Relaxed structures: I4/mmm Rb2CaH4(001) on P63/mmc MoS2(0001)

5 cells of Rb2CaH4(001) on 12 of MoS2(0001), with [1-10] along [11-20]; the film is strained by +4.6% and +0.7% in the plane and −0.8% along its normal. The learned potential PET-MAD placed the film on the substrate, for up to three pairs of terminations. DFT then relaxed up to 6 Å on each side of the interface, with the rest of the substrate held and the rest of the film rigid, and the same atoms of each slab alone.

The interface (15 Ca, 60 H, 48 Mo, 30 Rb and 96 S atoms), relaxed in r2SCAN+rVV10:
249
Lattice="6.3495 0 0 -3.1748 16.4966 0 0 0 57.6" pbc="T T F"
S 1.586 0.918 6.807
S 4.761 0.918 6.807
S -0.001 3.667 6.807
S 3.174 3.667 6.807
S 1.586 6.417 6.807
S 4.761 6.417 6.807
S -0.001 9.166 6.807
S 3.174 9.166 6.807
S -1.589 11.916 6.807
S 1.586 11.916 6.807
S -0.001 14.665 6.807
S 3.173 14.665 6.807
Mo -0.002 1.833 8.362
Mo 3.173 1.833 8.362
Mo 1.585 4.583 8.362
Mo 4.76 4.583 8.362
Mo -0.002 7.332 8.362
Mo 3.173 7.332 8.362
Mo -1.59 10.082 8.362
Mo 1.585 10.082 8.362
Mo -0.002 12.831 8.362
Mo 3.173 12.831 8.362
Mo -1.59 15.58 8.362
Mo 1.585 15.58 8.362
S 1.585 0.918 9.918
S 4.76 0.918 9.918
S -0.002 3.668 9.918
S 3.173 3.668 9.918
S 1.585 6.417 9.918
S 4.76 6.417 9.918
S -0.002 9.167 9.918
S 3.173 9.167 9.918
S -1.589 11.916 9.918
S 1.585 11.916 9.918
S -0.002 14.665 9.918
S 3.173 14.665 9.918
S 0 1.833 12.968
S 3.175 1.833 12.968
S 1.587 4.582 12.968
S 4.762 4.582 12.968
S 0 7.332 12.968
S 3.175 7.332 12.968
S -1.587 10.081 12.968
S 1.587 10.081 12.968
S 0 12.831 12.968
S 3.175 12.831 12.968
S -1.587 15.58 12.968
S 1.587 15.58 12.968
Mo 1.587 0.916 14.524
Mo 4.762 0.916 14.524
Mo 0 3.666 14.524
Mo 3.175 3.666 14.524
Mo 1.587 6.415 14.524
Mo 4.762 6.415 14.524
Mo 0 9.165 14.524
Mo 3.175 9.165 14.524
Mo -1.587 11.914 14.524
Mo 1.587 11.914 14.524
Mo 0 14.664 14.524
Mo 3.175 14.664 14.524
S 0 1.833 16.079
S 3.175 1.833 16.079
S 1.587 4.582 16.079
S 4.762 4.582 16.079
S 0 7.332 16.079
S 3.175 7.332 16.079
S -1.587 10.081 16.079
S 1.587 10.081 16.079
S 0 12.831 16.079
S 3.175 12.831 16.079
S -1.587 15.58 16.079
S 1.587 15.58 16.079
S 1.587 0.916 19.169
S 4.762 0.916 19.169
S 0 3.666 19.169
S 3.175 3.666 19.169
S 1.587 6.415 19.169
S 4.762 6.415 19.169
S 0 9.165 19.169
S 3.175 9.165 19.169
S -1.587 11.914 19.169
S 1.587 11.914 19.169
S 0 14.664 19.169
S 3.175 14.664 19.169
Mo 0 1.833 20.725
Mo 3.175 1.833 20.725
Mo 1.587 4.582 20.725
Mo 4.762 4.582 20.725
Mo 0 7.332 20.725
Mo 3.175 7.332 20.725
Mo -1.587 10.081 20.725
Mo 1.587 10.081 20.725
Mo 0 12.831 20.725
Mo 3.175 12.831 20.725
Mo -1.587 15.58 20.725
Mo 1.587 15.58 20.725
S 1.587 0.916 22.28
S 4.762 0.916 22.28
S 0 3.666 22.28
S 3.175 3.666 22.28
S 1.587 6.415 22.28
S 4.762 6.415 22.28
S 0 9.165 22.28
S 3.175 9.165 22.28
S -1.587 11.914 22.28
S 1.587 11.914 22.28
S 0 14.664 22.28
S 3.175 14.664 22.28
S -1.59 10.082 25.343
S -0.004 1.825 25.404
S 3.17 1.827 25.406
S 1.586 4.569 25.387
S 4.759 4.566 25.382
S -0.004 7.319 25.351
S 3.169 7.324 25.361
S 1.588 10.085 25.35
S -0.004 12.842 25.363
S 3.17 12.842 25.37
S -1.588 15.586 25.396
S 1.584 15.586 25.398
Mo -0.004 3.665 26.947
Mo 1.577 6.418 26.923
Mo 4.762 6.413 26.916
Mo -0.006 9.159 26.895
Mo 3.179 9.168 26.906
Mo -1.587 11.907 26.91
Mo 1.577 11.914 26.915
Mo -0.005 14.656 26.944
Mo 3.176 14.662 26.945
Mo 1.583 0.912 26.964
Mo 4.757 0.915 26.961
Mo 3.175 3.667 26.953
S -0.005 1.835 28.518
S 3.168 1.84 28.519
S 1.587 4.6 28.497
S 4.761 4.597 28.501
S -0.009 7.342 28.471
S 3.169 7.343 28.463
S -1.582 10.075 28.464
S 1.585 10.073 28.454
S -0.009 12.811 28.484
S 3.17 12.808 28.473
S -1.587 15.567 28.514
S 1.585 15.564 28.507
H 0.655 0.324 31.614
H 3.82 3.595 31.618
H 0.707 6.823 31.617
H 3.787 10.278 31.603
H 0.689 13.58 31.617
Rb 3.836 0.329 31.722
Rb 0.648 3.586 31.726
Rb 0.633 10.259 31.747
Rb -2.497 13.578 31.748
Rb 3.864 6.835 31.764
Ca 0.661 0.324 33.9
H 2.243 1.97 33.904
H 5.419 1.963 33.9
Ca 3.833 3.608 33.901
H -0.924 5.259 33.896
H 2.261 5.266 33.918
Ca 0.671 6.908 33.891
H -0.926 8.566 33.857
H 2.247 8.567 33.893
Ca 3.826 10.223 33.883
H -0.927 11.876 33.882
H 2.239 11.87 33.909
Ca 0.667 13.53 33.898
H -0.923 15.175 33.9
H 2.257 15.169 33.911
Rb 3.835 0.318 36.034
Rb 0.661 3.617 36.034
Rb 3.835 6.917 36.034
Rb 0.661 10.216 36.034
Rb -2.514 13.515 36.034
H 0.663 0.322 36.17
H 3.838 3.621 36.17
H 0.663 6.921 36.17
H 3.838 10.22 36.17
H 0.663 13.519 36.17
H 3.838 0.323 38.888
H 0.664 3.622 38.888
H 3.838 6.922 38.888
H 0.664 10.221 38.888
H -2.511 13.52 38.888
Rb 0.66 0.317 39.023
Rb 3.835 3.617 39.023
Rb 0.66 6.916 39.023
Rb 3.835 10.215 39.023
Rb 0.66 13.515 39.023
Ca 3.834 0.318 41.177
H 2.244 1.968 41.179
H 5.43 1.963 41.176
Ca 0.659 3.618 41.177
H -0.931 5.267 41.179
H 2.255 5.262 41.176
Ca 3.834 6.917 41.177
H -0.92 8.562 41.176
H 2.244 8.567 41.179
Ca 0.659 10.216 41.177
H -0.931 11.866 41.179
H 2.255 11.861 41.176
Ca -2.515 13.516 41.177
H -0.92 15.16 41.176
H 2.244 15.165 41.179
Rb 0.661 0.318 43.331
Rb 3.835 3.617 43.331
Rb 0.661 6.917 43.331
Rb 3.835 10.216 43.331
Rb 0.661 13.515 43.331
H 3.838 0.322 43.467
H 0.663 3.621 43.467
H 3.838 6.921 43.467
H 0.663 10.22 43.467
H -2.511 13.519 43.467
H 0.664 0.323 46.185
H 3.838 3.622 46.185
H 0.664 6.922 46.185
H 3.838 10.221 46.185
H 0.664 13.52 46.185
Rb 3.835 0.317 46.321
Rb 0.66 3.617 46.321
Rb 3.835 6.916 46.321
Rb 0.66 10.215 46.321
Rb -2.515 13.515 46.321
H 2.253 1.969 48.448
H 5.425 1.969 48.448
H -0.922 5.269 48.448
H 2.25 5.269 48.448
H -0.925 8.568 48.448
H 2.253 8.568 48.448
H -0.922 11.867 48.448
H 2.25 11.867 48.448
H -0.925 15.167 48.448
H 2.253 15.167 48.448
Ca 0.664 0.32 48.469
Ca 3.839 3.619 48.469
Ca 0.664 6.919 48.469
Ca 3.839 10.218 48.469
Ca 0.664 13.517 48.469
Rb 3.836 0.314 50.625
Rb 0.661 3.613 50.625
Rb 3.836 6.912 50.625
Rb 0.661 10.212 50.625
Rb -2.513 13.511 50.625
H 0.668 0.318 50.743
H 3.843 3.617 50.743
H 0.668 6.916 50.743
H 3.843 10.216 50.743
H 0.668 13.515 50.743

The strained slab of I4/mmm Rb2CaH4(001) alone (15 Ca, 60 H and 30 Rb atoms), relaxed in r2SCAN+rVV10:
105
Lattice="6.3495 0 0 -3.1748 16.4966 0 0 0 33.6" pbc="T T F"
H 0.662 0.318 7.234
H 3.837 3.617 7.234
H 0.662 6.917 7.234
H 3.837 10.216 7.234
H 0.662 13.515 7.234
Rb 3.832 0.321 7.349
Rb 0.657 3.62 7.349
Rb 3.832 6.92 7.349
Rb 0.657 10.219 7.349
Rb -2.518 13.518 7.349
Ca 0.657 0.322 9.509
H 2.247 1.968 9.53
H 5.417 1.974 9.53
Ca 3.831 3.622 9.509
H -0.927 5.267 9.53
H 2.243 5.274 9.53
Ca 0.657 6.921 9.509
H -0.932 8.573 9.53
H 2.247 8.567 9.53
Ca 3.831 10.22 9.509
H -0.927 11.866 9.53
H 2.243 11.872 9.53
Ca 0.657 13.52 9.509
H -0.932 15.172 9.53
H 2.248 15.165 9.53
Rb 3.832 0.322 11.657
Rb 0.657 3.621 11.657
Rb 3.832 6.921 11.657
Rb 0.658 10.22 11.657
Rb -2.517 13.519 11.657
H 0.66 0.326 11.793
H 3.835 3.625 11.793
H 0.66 6.925 11.793
H 3.835 10.224 11.793
H 0.66 13.523 11.793
H 3.835 0.327 14.511
H 0.661 3.626 14.511
H 3.835 6.926 14.511
H 0.66 10.225 14.511
H -2.514 13.524 14.511
Rb 0.657 0.321 14.647
Rb 3.832 3.621 14.647
Rb 0.657 6.92 14.647
Rb 3.832 10.219 14.647
Rb 0.657 13.519 14.647
Ca 3.831 0.322 16.8
H 2.241 1.972 16.802
H 5.426 1.967 16.799
Ca 0.656 3.622 16.8
H -0.934 5.271 16.802
H 2.252 5.266 16.799
Ca 3.831 6.921 16.8
H -0.923 8.566 16.799
H 2.241 8.571 16.802
Ca 0.656 10.22 16.8
H -0.934 11.87 16.802
H 2.252 11.865 16.799
Ca -2.518 13.52 16.8
H -0.923 15.164 16.799
H 2.241 15.169 16.802
Rb 0.657 0.322 18.954
Rb 3.832 3.621 18.954
Rb 0.657 6.921 18.954
Rb 3.832 10.22 18.954
Rb 0.657 13.519 18.954
H 3.835 0.326 19.09
H 0.66 3.625 19.09
H 3.835 6.925 19.09
H 0.66 10.224 19.09
H -2.514 13.523 19.09
H 0.66 0.327 21.808
H 3.835 3.626 21.808
H 0.66 6.926 21.808
H 3.835 10.225 21.808
H 0.66 13.524 21.808
Rb 3.832 0.321 21.944
Rb 0.657 3.621 21.944
Rb 3.832 6.92 21.944
Rb 0.657 10.219 21.944
Rb -2.518 13.519 21.944
Ca 0.661 0.324 24.092
H 2.249 1.973 24.071
H 5.422 1.973 24.072
Ca 3.836 3.623 24.092
H -0.925 5.273 24.071
H 2.247 5.273 24.072
Ca 0.661 6.923 24.092
H -0.928 8.572 24.072
H 2.249 8.572 24.071
Ca 3.836 10.222 24.092
H -0.925 11.871 24.071
H 2.247 11.871 24.072
Ca 0.661 13.521 24.092
H -0.928 15.171 24.072
H 2.249 15.171 24.071
Rb 3.833 0.318 26.248
Rb 0.658 3.617 26.248
Rb 3.833 6.916 26.248
Rb 0.658 10.216 26.248
Rb -2.517 13.515 26.248
H 0.665 0.322 26.366
H 3.84 3.621 26.366
H 0.665 6.92 26.366
H 3.84 10.22 26.366
H 0.665 13.519 26.366
